Relaxed crystal structures

GaAlTe2 (R3m), relaxed in r2SCAN+rVV10:
{"group": "R3m", "cell": {"a": 4.074, "c": 25.685}, "sites": [["Al", "3a", 0, 0, 0], ["Ga", "3a", 0, 0, 0.0965], ["Te", "3a", 0, 0, 0.8125], ["Te", "3a", 0, 0, 0.6177]]}

CuZnTeI (R3m), relaxed in r2SCAN+rVV10:
{"group": "R3m", "cell": {"a": 4.272, "c": 20.983}, "sites": [["Cu", "3a", 0, 0, 0], ["Zn", "3a", 0, 0, 0.4914], ["Te", "3a", 0, 0, 0.1201], ["I", "3a", 0, 0, 0.6219]]}

CdZnTe2 (Pna21), relaxed in r2SCAN+rVV10:
{"group": "Pna2_1", "cell": {"a": 7.667, "b": 8.904, "c": 7.31}, "sites": [["Zn", "4a", 0.0794, 0.1259, 0], ["Cd", "4a", 0.0869, 0.6239, 0.0009], ["Te", "4a", 0.071, 0.1141, 0.3609], ["Te", "4a", 0.0942, 0.6359, 0.3867]]}
